Relaxed structures from a DFT study of these cases:
- Sb in place of one W atom in the top plane of the W(110) surface
- Sb in place of one W atom 2.2 Å below the W(110) surface
- Sb in place of one W atom 4.4 Å below the W(110) surface

They can include metastable forms, forms that only their symmetry keeps from distorting, and reference structures, such as a clean host or a free molecule. Many lattices were held, and may come from another functional. Learned potentials proposed many of the starting structures, and made any amorphous part.

A slab (1 Sb and 47 W atoms), relaxed in rev-vdW-DF2 with the first 16 atoms held:
48
Lattice="7.7703 0 0 -2.5901 7.3259 0 0 0 24.7" pbc="T T F"
W 0 0 5.5
W 2.59 0.916 5.5
W 5.18 1.831 5.5
W 0 2.747 5.5
W 2.59 3.663 5.5
W 5.18 4.579 5.5
W 0 5.494 5.5
W 2.59 6.41 5.5
W 3.885 0 7.743
W 6.475 0.916 7.743
W 1.295 1.831 7.743
W 3.885 2.747 7.743
W -1.295 3.663 7.743
W 1.295 4.579 7.743
W 3.885 5.494 7.743
W -1.295 6.41 7.743
W 0 0 9.99
W 2.59 0.915 9.986
W 5.179 1.832 9.985
W 0 2.747 9.995
W 2.591 3.662 9.985
W 5.18 4.579 9.986
W 0 5.494 9.99
W 2.59 6.41 9.995
W 3.887 0.003 12.224
W 6.483 0.91 12.235
W 1.297 1.834 12.224
W 3.885 2.747 12.228
W 6.473 3.66 12.224
W 1.287 4.584 12.235
W 3.883 5.491 12.224
W -1.295 6.41 12.225
W 2.579 0.9 14.474
W 5.186 1.827 14.468
W 0 2.747 14.487
W 2.584 3.667 14.468
W 5.191 4.594 14.474
W -0.001 5.495 14.481
W 2.59 6.41 14.487
W -2.589 7.325 14.481
W 3.92 0.052 16.623
W 1.332 1.882 16.623
W 3.885 2.747 16.633
W 6.438 3.611 16.623
W 3.848 5.442 16.623
W 6.468 0.919 16.656
W 1.3 4.574 16.656
Sb -1.297 6.41 17.237

A slab (1 Sb and 47 W atoms), relaxed in rev-vdW-DF2 with the first 16 atoms held:
48
Lattice="7.7703 0 0 -2.5901 7.3259 0 0 0 24.7" pbc="T T F"
W 0 0 5.5
W 2.59 0.916 5.5
W 5.18 1.831 5.5
W 0 2.747 5.5
W 2.59 3.663 5.5
W 5.18 4.579 5.5
W 0 5.494 5.5
W 2.59 6.41 5.5
W 3.885 0 7.743
W 6.475 0.916 7.743
W 1.295 1.831 7.743
W 3.885 2.747 7.743
W -1.295 3.663 7.743
W 1.295 4.579 7.743
W 3.885 5.494 7.743
W -1.295 6.41 7.743
W 0.001 0.004 9.985
W 2.59 0.916 10.002
W 5.18 1.827 9.985
W 0 2.747 9.993
W 2.586 3.661 9.985
W 5.18 4.579 9.983
W 0.004 5.496 9.985
W 2.59 6.41 9.993
W 3.88 0.003 12.219
W 6.475 0.915 12.234
W 1.301 1.827 12.219
W 3.879 2.738 12.234
W -1.274 3.648 12.195
W 1.295 4.578 12.234
W 3.864 5.509 12.195
W -1.288 6.419 12.234
W 0.016 0.061 14.502
W 2.59 0.915 14.503
W 5.164 1.768 14.502
W 0.004 2.743 14.504
W 2.537 3.626 14.502
Sb 5.181 4.578 14.506
W 0.053 5.53 14.502
W 2.586 6.412 14.504
W 3.863 2.715 16.647
W -1.274 6.44 16.647
W 6.474 0.914 16.679
W -1.208 3.6 16.714
W 1.295 4.578 16.679
W 3.797 5.555 16.713
W 3.859 0.017 16.752
W 1.32 1.812 16.752

A slab (1 Sb and 47 W atoms), relaxed in rev-vdW-DF2 with the first 16 atoms held:
48
Lattice="7.7703 0 0 -2.5901 7.3259 0 0 0 24.7" pbc="T T F"
W 0 0 5.5
W 2.59 0.916 5.5
W 5.18 1.831 5.5
W 0 2.747 5.5
W 2.59 3.663 5.5
W 5.18 4.579 5.5
W 0 5.494 5.5
W 2.59 6.41 5.5
W 3.885 0 7.743
W 6.475 0.916 7.743
W 1.295 1.831 7.743
W 3.885 2.747 7.743
W -1.295 3.663 7.743
W 1.295 4.579 7.743
W 3.885 5.494 7.743
W -1.295 6.41 7.743
W 7.74 0.021 9.95
W 0.031 5.472 9.95
W 2.592 0.919 9.997
W 5.175 1.835 9.985
W 0 2.747 10.002
W 2.596 3.659 9.985
W 5.178 4.575 9.997
W 2.59 6.41 10.002
W 3.928 0.027 12.246
W 1.307 1.881 12.246
W 3.885 2.746 12.249
W 6.463 3.612 12.246
W 3.841 5.465 12.246
Sb -1.295 6.409 12.222
W 6.465 0.922 12.255
W 1.305 4.571 12.255
W 2.592 0.918 14.521
W 5.174 1.834 14.52
W -0.001 2.745 14.515
W 2.595 3.657 14.52
W 5.177 4.573 14.521
W 2.589 6.409 14.515
W 7.745 0.016 14.556
W 0.024 5.475 14.556
W 6.48 0.909 16.691
W 1.289 1.829 16.688
W 3.885 2.745 16.661
W -1.29 3.661 16.688
W 1.288 4.58 16.691
W 3.883 5.498 16.688
W -1.296 6.408 16.707
W 1.295 7.318 16.688
